Relaxed structures: Fm-3m PtSn2(111) on I4/mcm W2B(001)

5 cells of PtSn2(111) on 3 of W2B(001), with [1-21] along [1-10]; the film is strained by +3.0% and −0.9% in the plane and −1.2% along its normal. The learned potential PET-MAD placed the film on the substrate, for up to three pairs of terminations. DFT then relaxed up to 6 Å on each side of the interface, with the rest of the substrate held and the rest of the film rigid, and the same atoms of each slab alone.

The interface (30 B, 20 Pt, 40 Sn and 60 W atoms), relaxed in r2SCAN+rVV10:
150
Lattice="5.5419 5.5419 0 -11.0838 5.5419 0 0 0 38.4" pbc="T T F"
B -2.769 2.767 6.686
B -11.082 5.542 6.689
B -5.54 5.542 6.689
B 0.002 5.542 6.689
B -8.311 8.309 6.686
B -2.769 8.309 6.686
W -0.953 1.816 7.405
W -4.586 3.723 7.406
W 0.956 3.723 7.406
W -7.355 4.586 7.403
W -1.814 4.586 7.403
W 3.728 4.586 7.403
W -9.263 6.495 7.407
W -3.721 6.495 7.407
W 1.82 6.495 7.407
W -6.495 7.358 7.405
W -0.953 7.358 7.405
W -4.586 9.265 7.406
B -2.769 2.768 8.614
B -5.541 5.54 8.613
B 0.001 5.54 8.613
B -8.311 8.309 8.614
B -2.769 8.309 8.614
B -5.541 11.082 8.613
W -1.82 0.947 9.764
W 0.951 1.821 9.765
W -6.491 3.721 9.762
W -0.949 3.721 9.762
W -3.721 4.591 9.765
W 1.821 4.591 9.765
W -7.362 6.489 9.764
W -1.82 6.489 9.764
W -4.591 7.363 9.765
W 0.951 7.363 9.765
W -6.491 9.263 9.762
W -3.721 10.133 9.765
B -2.769 2.769 10.985
B -11.082 5.541 10.988
B -5.54 5.541 10.988
B 0.002 5.541 10.988
B -8.311 8.31 10.985
B -2.77 8.31 10.985
W -4.599 3.688 12.145
W -7.386 4.604 12.133
W 3.708 4.605 12.143
W -3.699 6.471 12.133
W 1.847 6.482 12.142
W -4.613 9.248 12.141
W -0.94 1.838 12.158
W 0.933 3.697 12.155
W -1.842 4.59 12.152
W -9.254 6.478 12.153
W -6.481 7.362 12.152
W -0.955 7.382 12.155
B 2.767 2.774 13.299
B -5.556 5.54 13.329
B 0 5.535 13.27
B -0.003 0.004 13.362
B -2.762 2.763 13.4
B -2.772 8.295 13.354
W -6.46 3.709 14.491
W -9.232 4.621 14.5
W -3.697 4.627 14.496
W 1.805 4.583 14.549
W 3.686 6.438 14.512
W 0.916 7.325 14.534
W -4.606 7.386 14.491
W -6.514 9.234 14.533
W 0.959 1.831 14.572
W -0.932 3.736 14.572
W -7.383 6.518 14.578
W -1.784 6.466 14.584
B -2.788 2.748 15.632
B -2.755 8.31 15.637
B 5.522 5.523 15.669
B -5.545 5.556 15.657
B -0.051 5.57 15.92
B -8.284 8.256 15.904
W -0.85 1.921 16.715
W -4.678 3.673 16.703
W -4.632 9.171 16.702
W -7.394 4.619 16.821
W -3.687 6.46 16.821
W 1.041 3.811 16.944
W 3.781 4.598 16.901
W 1.841 6.559 16.901
W -1.957 4.369 17.038
W -9.463 6.363 17.032
W -6.398 7.215 17.001
W -1.1 7.461 17.002
Sn 2.773 2.908 19.041
Sn -4.99 5.229 19.003
Sn 0.147 5.556 19.036
Sn -3.088 8.858 19.006
Pt -4.29 2.607 19.111
Pt -5.719 9.549 19.101
Sn 3.62 6.397 19.179
Pt -0.073 2.709 19.265
Pt -7.601 5.937 19.324
Pt -2.368 6.247 19.32
Sn -2.304 3.786 20.584
Sn -10.083 6.008 20.572
Sn -5.637 7.42 20.805
Sn -0.893 8.225 20.804
Sn 2.08 4.843 21.041
Sn -7.538 5.295 22.423
Sn -3.025 6.329 22.42
Sn 0.163 2.942 22.451
Sn 1.416 7.469 22.605
Sn -6.393 9.736 22.608
Pt -2.327 3.794 23.513
Pt -10.077 5.998 23.515
Pt -5.652 7.096 23.535
Pt -1.235 8.214 23.535
Pt 2.067 4.856 23.661
Sn -1.576 1.214 24.416
Sn -4.901 4.539 24.416
Sn -0.468 5.647 24.416
Sn -8.226 7.864 24.416
Sn -3.793 8.972 24.416
Sn -2.339 3.773 26.287
Sn 2.094 4.881 26.287
Sn -10.098 5.99 26.287
Sn -5.665 7.098 26.287
Sn -1.231 8.207 26.287
Pt -1.588 1.2 27.194
Pt -4.913 4.526 27.194
Pt -0.479 5.634 27.194
Pt -8.238 7.851 27.194
Pt -3.805 8.959 27.194
Sn 0.265 3.058 28.078
Sn -7.493 5.274 28.078
Sn -3.06 6.383 28.078
Sn 1.374 7.491 28.078
Sn -6.385 9.708 28.078
Sn -1.625 1.165 30.018
Sn -4.95 4.49 30.018
Sn -0.516 5.598 30.018
Sn -8.275 7.815 30.018
Sn -3.841 8.923 30.018
Pt 0.24 3.031 30.776
Pt -7.518 5.247 30.776
Pt -3.085 6.356 30.776
Pt 1.349 7.464 30.776
Pt -6.41 9.681 30.776
Sn -2.343 3.776 31.855
Sn 2.09 4.884 31.855
Sn -10.102 5.992 31.855
Sn -5.668 7.101 31.855
Sn -1.235 8.209 31.855

The strained slab of Fm-3m PtSn2(111) alone (20 Pt and 40 Sn atoms), relaxed in r2SCAN+rVV10:
60
Lattice="5.5419 5.5419 0 -11.0838 5.5419 0 0 0 26.88" pbc="T T F"
Sn -1.618 1.152 6.997
Sn -4.943 4.477 6.997
Sn -0.509 5.586 6.998
Sn -8.268 7.802 6.998
Sn -3.835 8.911 6.997
Pt 0.218 3.012 8.005
Pt -7.541 5.229 8.005
Pt -3.107 6.337 8.005
Pt 1.326 7.446 8.005
Pt -6.432 9.662 8.005
Sn -2.352 3.776 8.781
Sn 2.081 4.885 8.781
Sn -10.111 5.993 8.781
Sn -5.677 7.102 8.781
Sn -1.244 8.21 8.781
Sn 0.196 2.984 10.697
Sn -7.562 5.201 10.697
Sn -3.129 6.309 10.697
Sn 1.305 7.418 10.697
Sn -6.454 9.634 10.697
Pt -2.376 3.749 11.565
Pt 2.058 4.858 11.565
Pt -10.134 5.966 11.565
Pt -5.701 7.075 11.565
Pt -1.267 8.183 11.565
Sn -1.628 1.182 12.506
Sn -4.953 4.508 12.506
Sn -0.519 5.616 12.506
Sn -8.278 7.833 12.506
Sn -3.845 8.941 12.506
Sn -2.391 3.742 14.378
Sn 2.042 4.85 14.378
Sn -10.15 5.959 14.378
Sn -5.716 7.067 14.378
Sn -1.283 8.175 14.378
Pt -1.639 1.169 15.285
Pt -4.965 4.495 15.285
Pt -0.531 5.603 15.285
Pt -8.29 7.82 15.285
Pt -3.856 8.928 15.285
Sn 0.214 3.026 16.169
Sn -7.545 5.243 16.169
Sn -3.111 6.352 16.169
Sn 1.322 7.46 16.169
Sn -6.437 9.677 16.169
Sn -1.676 1.133 18.109
Sn -5.002 4.459 18.109
Sn -0.568 5.567 18.109
Sn -8.327 7.784 18.109
Sn -3.893 8.892 18.109
Pt 0.189 3 18.866
Pt -7.57 5.216 18.866
Pt -3.136 6.325 18.866
Pt 1.297 7.433 18.866
Pt -6.462 9.65 18.866
Sn -2.395 3.744 19.945
Sn 2.039 4.853 19.945
Sn -10.154 5.961 19.945
Sn -5.72 7.07 19.945
Sn -1.287 8.178 19.945

The interface (30 B, 20 Pt, 40 Sn and 60 W atoms), relaxed in r2SCAN+rVV10:
150
Lattice="5.5419 5.5419 0 -11.0838 5.5419 0 0 0 38.4" pbc="T T F"
B -2.771 2.765 6.547
B -8.313 8.307 6.547
B -2.771 8.307 6.547
W -0.973 1.786 7.311
W -4.568 3.752 7.308
W 0.974 3.752 7.308
W -7.324 4.561 7.307
W -1.782 4.561 7.307
W 3.76 4.561 7.307
W -9.293 6.514 7.311
W -3.751 6.514 7.311
W 1.791 6.514 7.311
W -6.515 7.328 7.311
W -0.973 7.328 7.311
W -4.568 9.294 7.308
B -2.771 2.768 8.441
B -8.313 8.31 8.441
B -2.771 8.31 8.441
B -5.541 5.54 8.488
B 0.001 5.54 8.488
B -5.541 11.082 8.488
W -1.823 0.954 9.645
W 0.958 1.822 9.646
W -6.5 3.719 9.643
W -0.958 3.719 9.643
W -3.72 4.582 9.644
W 1.822 4.582 9.644
W -7.365 6.496 9.645
W -1.823 6.496 9.645
W -4.584 7.364 9.646
W 0.958 7.364 9.646
W -6.5 9.261 9.643
W -3.72 10.124 9.644
B -2.769 2.769 10.901
B -5.54 5.54 10.856
B 0.001 5.54 10.856
B -8.311 8.311 10.901
B -2.769 8.311 10.901
B -5.541 11.082 10.856
W -0.943 1.828 12.034
W -4.599 3.714 12.034
W 0.943 3.714 12.034
W -7.37 4.599 12.034
W -1.828 4.599 12.034
W 3.714 4.599 12.034
W -9.256 6.485 12.034
W -3.714 6.485 12.034
W 1.828 6.485 12.034
W -6.485 7.37 12.034
W -0.943 7.37 12.034
W -4.599 9.256 12.034
B -2.771 2.764 13.166
B 2.766 2.767 13.184
B -5.544 5.545 13.23
B 0.014 5.541 13.248
B 5.534 5.541 13.226
B -2.776 8.319 13.21
W -1.838 0.939 14.429
W 0.932 1.831 14.419
W -6.495 3.715 14.426
W -0.951 3.695 14.403
W -3.708 4.599 14.395
W 1.841 4.574 14.434
W -7.376 6.488 14.426
W -1.827 6.479 14.401
W -4.608 7.381 14.418
W 0.973 7.374 14.445
W -6.486 9.235 14.421
W -3.731 10.149 14.438
B -5.558 5.547 15.617
B 0.042 5.55 15.617
B -2.802 8.332 15.621
B -2.77 2.776 15.699
B 5.518 5.53 15.673
B -8.299 8.272 15.692
W -4.574 3.816 16.736
W -1.743 4.633 16.73
W 3.658 4.603 16.711
W -9.286 6.447 16.731
W -3.648 6.474 16.749
W -0.955 7.42 16.675
W -0.94 1.824 16.78
W 0.921 3.712 16.802
W -7.408 4.589 16.85
W -6.455 7.298 16.83
W -4.624 9.243 16.77
W 1.773 6.527 16.893
B -2.753 2.844 17.59
B 2.768 2.782 17.612
B -2.751 8.3 17.691
Pt 0.744 1.776 19.135
Pt -3.194 4.551 19.09
Sn 3.846 6.023 19.126
Pt -6.606 8.951 19.088
Sn -5.309 2.743 19.162
Sn -0.439 4.228 19.22
Sn -7.829 6.252 19.204
Sn -4.486 7.283 19.25
Pt -2.346 9.038 19.816
Pt 1.329 6.063 20.122
Sn -4.758 10.294 20.631
Sn 2.199 3.496 20.795
Sn -1.706 6.529 20.832
Sn -2.602 2.602 20.991
Sn -5.709 5.201 20.977
Sn 0.028 1.613 22.56
Sn -6.611 8.189 22.611
Sn -2.342 9.263 22.65
Sn 1.069 5.986 22.769
Sn -3.389 4.882 22.875
Pt -1.502 6.744 23.649
Pt -4.846 10.109 23.594
Pt -2.625 2.309 23.713
Pt 1.841 3.422 23.658
Pt -6.002 5.621 23.685
Sn -5.194 3.071 24.542
Sn -0.76 4.18 24.542
Sn 3.673 5.288 24.542
Sn -8.519 6.396 24.542
Sn -4.085 7.505 24.542
Sn -2.632 2.305 26.413
Sn 1.802 3.414 26.413
Sn -5.957 5.63 26.413
Sn -1.523 6.739 26.413
Sn -4.848 10.064 26.413
Pt -5.205 3.058 27.32
Pt -0.772 4.166 27.32
Pt 3.662 5.275 27.32
Pt -8.53 6.383 27.32
Pt -4.097 7.492 27.32
Sn -0.027 1.59 28.204
Sn -3.352 4.915 28.204
Sn 1.081 6.024 28.204
Sn -6.677 8.24 28.204
Sn -2.244 9.349 28.204
Sn -5.242 3.022 30.144
Sn -0.809 4.131 30.144
Sn 3.625 5.239 30.144
Sn -8.567 6.347 30.144
Sn -4.134 7.456 30.144
Pt -0.052 1.563 30.902
Pt -3.377 4.888 30.902
Pt 1.056 5.997 30.902
Pt -6.702 8.213 30.902
Pt -2.269 9.322 30.902
Sn -2.636 2.308 31.98
Sn 1.798 3.416 31.98
Sn -5.961 5.633 31.98
Sn -1.527 6.742 31.98
Sn -4.852 10.067 31.98

The interface (30 B, 20 Pt, 40 Sn and 60 W atoms), relaxed in r2SCAN+rVV10:
150
Lattice="5.5419 5.5419 0 -11.0838 5.5419 0 0 0 38.4" pbc="T T F"
W -1.717 0.873 6.895
W 0.876 1.709 6.889
W -6.416 3.824 6.896
W -0.874 3.824 6.896
W -3.83 4.669 6.889
W 1.712 4.669 6.889
W -7.259 6.415 6.895
W -1.717 6.415 6.895
W -4.666 7.251 6.889
W 0.876 7.251 6.889
W -6.416 9.366 6.896
W -3.83 10.21 6.889
B -2.775 2.77 7.737
B 2.767 2.77 7.737
B -2.775 8.312 7.737
B -5.542 5.54 8.169
B 0 5.54 8.169
B 5.542 5.54 8.169
W -0.987 1.849 9.195
W -4.555 3.691 9.194
W 0.987 3.691 9.194
W -7.391 4.556 9.197
W -1.849 4.556 9.197
W 3.693 4.556 9.197
W -9.233 6.529 9.192
W -3.692 6.529 9.192
W 1.85 6.529 9.192
W -6.529 7.391 9.195
W -0.987 7.391 9.195
W -4.555 9.232 9.194
B -5.541 5.54 10.326
B 0.001 5.541 10.326
B -5.541 11.082 10.326
B -2.77 2.77 10.486
B -8.312 8.312 10.486
B -2.77 8.312 10.486
W -1.828 0.943 11.582
W 0.943 1.828 11.582
W -6.485 3.714 11.582
W -0.943 3.714 11.582
W -3.714 4.599 11.582
W 1.828 4.599 11.582
W -7.37 6.485 11.582
W -1.828 6.485 11.582
W -4.599 7.37 11.582
W 0.943 7.37 11.582
W -6.485 9.256 11.582
W -3.714 10.141 11.582
B -2.773 2.775 12.735
B 2.768 2.77 12.706
B -2.769 8.31 12.718
B 0 0.002 12.812
B -5.54 5.542 12.78
B -0.002 5.538 12.765
W 3.688 4.588 13.945
W 1.829 6.476 13.945
W -0.955 1.837 13.975
W -4.597 3.713 13.965
W 0.947 3.712 13.982
W -7.377 4.593 13.972
W -1.824 4.598 13.972
W -9.246 6.498 13.967
W -3.707 6.492 13.977
W -6.494 7.37 13.968
W -0.953 7.368 13.969
W -4.588 9.242 13.961
B -2.772 2.781 15.132
B -11.074 5.537 15.056
B -5.525 5.529 15.134
B 2.744 2.765 15.172
B -0.004 5.514 15.152
B -2.793 8.335 15.176
W -1.822 0.931 16.274
W -6.471 3.713 16.342
W -7.343 6.507 16.326
W -1.801 6.514 16.331
W 0.942 7.371 16.279
W -6.481 9.268 16.282
W 0.945 1.772 16.386
W -0.992 3.722 16.395
W -3.717 4.572 16.361
W 1.821 4.595 16.371
W -4.609 7.378 16.358
W -3.754 10.154 16.37
B -8.292 8.308 17.048
B -0.005 5.563 17.051
B -2.778 8.341 17.139
B -5.526 5.541 17.162
B -2.792 2.721 17.277
B 5.492 5.521 17.308
Sn 0.297 3.037 18.812
Sn -7.624 4.977 18.758
Sn -3.28 6.207 18.762
Sn 1.204 7.136 18.968
Sn -6.669 9.461 18.983
Pt -2.421 3.593 19.378
Pt -10.224 5.859 19.376
Pt -5.777 6.877 19.702
Pt -1.389 8.022 19.72
Pt 2.006 4.745 19.958
Sn -1.62 1.114 20.509
Sn -5.013 4.296 20.537
Sn -3.988 8.815 20.544
Sn -0.675 5.431 20.645
Sn -8.394 7.61 20.645
Sn -2.514 3.573 22.353
Sn -10.261 5.778 22.358
Sn -5.822 6.883 22.43
Sn -1.397 8.006 22.439
Sn 1.942 4.686 22.581
Pt -1.737 1.03 23.329
Pt -3.965 8.76 23.347
Pt -5.082 4.333 23.354
Pt -0.648 5.437 23.405
Pt -8.408 7.648 23.406
Sn 0.111 2.878 24.27
Sn -7.648 5.095 24.27
Sn -3.214 6.203 24.27
Sn 1.219 7.311 24.27
Sn -6.54 9.528 24.27
Sn -1.761 1.004 26.141
Sn -5.086 4.329 26.141
Sn -0.653 5.437 26.141
Sn -8.411 7.654 26.141
Sn -3.978 8.762 26.141
Pt 0.099 2.865 27.048
Pt -7.66 5.082 27.048
Pt -3.226 6.19 27.048
Pt 1.207 7.298 27.048
Pt -6.551 9.515 27.048
Sn -2.481 3.614 27.932
Sn 1.952 4.722 27.932
Sn -10.24 5.83 27.932
Sn -5.806 6.939 27.932
Sn -1.373 8.047 27.932
Sn 0.062 2.829 29.872
Sn -7.697 5.046 29.872
Sn -3.263 6.154 29.872
Sn 1.17 7.263 29.872
Sn -6.588 9.479 29.872
Pt -2.506 3.587 30.63
Pt 1.927 4.695 30.63
Pt -10.265 5.803 30.63
Pt -5.832 6.912 30.63
Pt -1.398 8.02 30.63
Sn -1.765 1.006 31.708
Sn -5.09 4.331 31.708
Sn -0.656 5.44 31.708
Sn -8.415 7.657 31.708
Sn -3.982 8.765 31.708
